Relaxed structures from a DFT study of gaseous MnH(CO)4; name: tetracarbonylhydridomanganese

They can include metastable forms and fragments. An ion may have rearranged or come apart. Learned potentials proposed many of the starting structures.

The neutral form of MnH(CO)4 (4 C, 1 H, 1 Mn and 4 O atoms, singlet), relaxed in ωB97X-D3(BJ):
10
pbc="F F F"
Mn -0.367 -0.24 -0.178
H -0.676 -1.472 0.758
C -1.582 0.547 0.981
O -2.295 0.97 1.756
C 0.721 -1.514 -0.973
O 1.397 -2.333 -1.375
C -0.113 1.164 -1.358
O 0.076 2.04 -2.059
C 0.992 0.271 0.88
O 1.848 0.568 1.57

The cation of MnH(CO)4 (4 C, 1 H, 1 Mn and 4 O atoms, charge +1, quartet), relaxed in ωB97X-D3(BJ):
10
pbc="F F F"
Mn 0.073 0.175 -0.136
H 1.596 0.124 -0.488
C 0.049 -0.524 -1.997
O 0.124 -0.933 -3.037
C 0.292 -1.716 1.055
O 0.53 -2.651 1.615
C 0.838 1.511 1.122
O 1.348 2.23 1.813
C -1.89 0.727 -0.001
O -2.959 1.057 0.054

The anion of MnH(CO)4 (4 C, 1 H, 1 Mn and 4 O atoms, charge -1, doublet), relaxed in ωB97X-D3(BJ):
10
pbc="F F F"
Mn -0.222 -0.209 -0.036
H -0.474 -1.415 0.982
C -1.551 0.493 0.979
O -2.369 0.899 1.687
C 0.665 -1.542 -0.886
O 1.245 -2.421 -1.362
C -0.252 0.985 -1.38
O -0.252 1.764 -2.239
C 1.156 0.493 0.842
O 2.054 0.951 1.414
